Relaxed structures from a DFT study of SiCl4 adsorbed on fluorinated bixbyite Y2O3(111), with 9.3 F per nm²

They can include metastable forms and reference structures, such as a clean host or a free molecule. Learned potentials proposed many of the starting structures, and made any amorphous part.

A slab (Cl4F18O63SiY48), relaxed in r2SCAN+rVV10 with the first 40 atoms held:
134
Lattice="14.9658 0 0 -7.4829 12.9608 0 0 0 29" pbc="T T F"
O -0.028 6.558 5
O -1.793 9.699 5
O 1.81 9.658 5.001
O 3.585 6.307 5.317
O -3.818 6.697 5.316
O 0.222 12.912 5.317
O 9.199 3.11 5.449
O 7.665 6.412 5.45
O 10.955 0.029 5.457
O 5.573 3.434 5.451
O 2.027 3.454 5.459
O 9.457 9.473 5.458
Y 7.277 2.026 5.811
Y 9.565 5.29 5.811
Y 5.596 5.64 5.811
Y -0.003 8.639 5.75
Y -1.866 5.791 5.893
Y 3.393 8.45 5.894
Y -1.538 11.675 5.894
Y 11.103 2.109 6.04
Y 3.754 2.286 6.041
Y 1.62 5.535 6.039
Y 7.582 8.562 6.041
Y -3.504 8.785 6.039
Y 1.873 11.597 6.039
Y 0.318 2.337 6.259
Y -5.621 11.512 6.259
Y 5.294 12.068 6.259
O 1.976 0.774 6.368
O 13.301 1.325 6.368
O 7.161 10.857 6.368
O 5.379 0.816 6.641
O 11.563 4.25 6.64
O 5.496 7.889 6.642
O -0.355 4.382 6.806
O 3.86 10.463 6.805
O -3.515 11.072 6.805
O -1.696 7.598 7.076
O 1.743 7.694 7.076
O -0.058 10.624 7.076
O 7.543 2.28 7.987
O 5.665 5.307 7.97
O 9.226 5.398 7.975
O 11.063 1.892 8.207
O 3.564 2.445 8.216
O 7.796 8.621 8.201
O -4.032 8.661 8.347
O 2.052 12.117 8.329
O 0.312 2.212 8.427
O 1.972 5.151 8.356
O -5.741 11.557 8.414
O 5.407 12.139 8.42
Y 2.056 0.868 8.848
Y 11.027 4.191 8.826
Y 5.815 7.446 8.816
Y 7.201 10.729 8.825
Y 5.591 1.316 8.923
Y 13.173 1.352 8.857
Y 0.015 4.356 9.023
Y -3.709 10.764 8.998
Y 3.691 10.805 9.007
Y 9.131 1.181 9.124
Y 7.477 4.315 9.145
Y 3.933 4.462 9.128
Y 9.367 7.306 9.117
Y 1.849 7.306 9.2
Y -2.093 7.707 9.193
Y 0.244 10.918 9.185
O 5.452 9.509 9.647
O -3.544 12.911 9.628
O 7.27 0.031 9.738
O -1.979 3.473 9.681
O -0.192 6.519 9.72
O 1.931 9.546 9.7
O -1.725 9.854 9.686
F 7.484 12.954 9.666
O 11.297 6.25 9.806
O 3.906 6.664 9.822
O 5.668 3.294 9.897
O 9.331 3.305 9.93
O 7.428 6.423 9.94
O 7.623 10.694 11.119
O 12.985 1.009 11.178
O 1.843 1.216 11.227
O -3.917 10.689 11.315
O 3.777 11.04 11.319
O 9.459 0.942 11.389
O 0.161 4.152 11.376
O 3.538 4.256 11.392
O 9.387 7.723 11.359
O 5.589 1.124 11.505
O 1.815 7.492 11.487
O -1.946 7.669 11.504
O 0.102 10.839 11.497
O 7.471 4.3 11.648
F 11.175 4.328 11.552
F 5.665 7.551 11.585
Y 3.745 0.025 11.828
Y 5.621 9.797 11.8
Y -1.827 3.18 11.856
Y -1.836 9.803 11.938
Y -7.47 12.939 11.852
Y 7.434 0.018 11.969
Y 5.553 3.224 12.044
Y 3.643 6.434 12.012
Y -0.062 6.476 11.961
Y -3.74 6.581 12.007
Y 1.921 9.719 11.953
Y 9.279 3.147 12.064
Y 7.559 6.429 12.073
Y 9.329 9.75 12.252
Y 11.274 0.024 12.39
Y 1.857 3.196 12.407
F 11.232 2.31 12.944
F -1.883 5.33 12.872
F 3.829 8.707 12.88
F 5.869 11.731 12.888
F 5.49 5.463 13.047
F -0.005 8.65 13.025
F -1.992 11.849 12.974
F -5.703 11.969 13.002
F 7.579 2.045 13.131
F 3.729 2.07 13.11
F 1.845 5.456 13.135
F 9.437 5.505 13.063
F 7.422 8.689 13.076
F -3.834 8.655 13.216
F 1.999 11.812 13.22
O -0.285 1.865 13.252
Cl 12.468 0.591 14.899
Si -0.452 1.868 14.868
Cl 1.487 3.094 15.122
Cl -1.543 3.432 15.647
Cl 0.376 0.342 15.964

A slab (Cl4F18O63SiY48), relaxed in r2SCAN+rVV10 with the first 40 atoms held:
134
Lattice="14.9658 0 0 -7.4829 12.9608 0 0 0 29" pbc="T T F"
O -0.028 6.558 5
O -1.793 9.699 5
O 1.81 9.658 5.001
O 3.585 6.307 5.317
O -3.818 6.697 5.316
O 0.222 12.912 5.317
O 9.199 3.11 5.449
O 7.665 6.412 5.45
O 10.955 0.029 5.457
O 5.573 3.434 5.451
O 2.027 3.454 5.459
O 9.457 9.473 5.458
Y 7.277 2.026 5.811
Y 9.565 5.29 5.811
Y 5.596 5.64 5.811
Y -0.003 8.639 5.75
Y -1.866 5.791 5.893
Y 3.393 8.45 5.894
Y -1.538 11.675 5.894
Y 11.103 2.109 6.04
Y 3.754 2.286 6.041
Y 1.62 5.535 6.039
Y 7.582 8.562 6.041
Y -3.504 8.785 6.039
Y 1.873 11.597 6.039
Y 0.318 2.337 6.259
Y -5.621 11.512 6.259
Y 5.294 12.068 6.259
O 1.976 0.774 6.368
O 13.301 1.325 6.368
O 7.161 10.857 6.368
O 5.379 0.816 6.641
O 11.563 4.25 6.64
O 5.496 7.889 6.642
O -0.355 4.382 6.806
O 3.86 10.463 6.805
O -3.515 11.072 6.805
O -1.696 7.598 7.076
O 1.743 7.694 7.076
O -0.058 10.624 7.076
O 7.539 2.285 7.979
O 5.671 5.311 7.966
O 9.228 5.394 7.974
O 11.071 1.889 8.212
O 3.56 2.443 8.218
O 7.793 8.631 8.209
O -4.035 8.654 8.344
O 2.056 12.114 8.328
O 0.306 2.206 8.431
O 1.971 5.15 8.351
O -5.747 11.562 8.423
O 5.411 12.137 8.43
Y 11.035 4.18 8.831
Y 5.816 7.452 8.817
Y 2.044 0.869 8.872
Y 5.583 1.319 8.917
Y 13.186 1.35 8.886
Y 7.199 10.747 8.855
Y 0.015 4.358 9.025
Y -3.707 10.76 8.994
Y 3.686 10.781 8.989
Y 9.121 1.186 9.098
Y 7.482 4.316 9.142
Y 3.934 4.465 9.118
Y 9.361 7.303 9.109
Y 1.843 7.296 9.199
Y -2.098 7.705 9.192
Y 0.243 10.917 9.18
O -3.546 12.91 9.628
O 7.262 0.031 9.726
O -1.969 3.476 9.708
O -0.201 6.523 9.721
O 1.917 9.527 9.692
O 5.46 9.515 9.667
O -1.717 9.854 9.667
F -7.478 12.954 9.74
O 11.289 6.232 9.815
O 3.909 6.673 9.811
O 5.675 3.3 9.888
O 9.332 3.303 9.931
O 7.421 6.417 9.942
O 12.991 1.03 11.206
O 7.573 10.726 11.206
O 1.855 1.239 11.254
O 9.37 7.732 11.339
O -3.899 10.653 11.286
O 3.734 11.022 11.272
O 9.446 0.947 11.35
O 0.2 4.191 11.364
O 3.544 4.257 11.366
O 5.591 1.138 11.501
O 1.813 7.468 11.496
O -1.955 7.691 11.491
O 0.105 10.843 11.493
F 11.166 4.249 11.608
F 5.667 7.574 11.595
O 7.487 4.289 11.663
Y 3.746 0.028 11.819
Y 5.6 9.819 11.822
Y -1.778 3.199 11.902
Y 1.904 9.696 11.942
Y -1.84 9.809 11.921
Y 7.417 0.021 11.955
Y 5.55 3.236 12.032
Y 3.662 6.434 12.005
Y -0.078 6.481 11.965
Y -3.755 6.586 11.994
Y -7.456 12.951 11.969
Y 9.282 3.133 12.073
Y 7.559 6.433 12.073
Y 11.225 0.009 12.263
Y 9.338 9.742 12.253
Y 1.861 3.234 12.434
F -1.961 5.388 12.739
F 3.815 8.723 12.886
F 5.652 11.814 12.938
F -5.558 11.951 12.913
F 5.503 5.467 13.035
F -0.004 8.65 13.018
F -1.99 11.858 12.96
F 7.607 2.014 13.145
F 3.75 2.127 13.121
F 11.265 2.167 13.09
F 9.436 5.52 13.06
F 7.432 8.677 13.091
O -0.195 1.943 13.207
F 1.994 5.426 13.191
F -3.857 8.637 13.22
F 2.016 11.83 13.217
Si -0.144 1.976 14.847
Cl -0.333 4.241 14.759
Cl 7.538 12.734 15.006
Cl 1.84 2.239 15.496
Cl 13.13 1.921 16.041
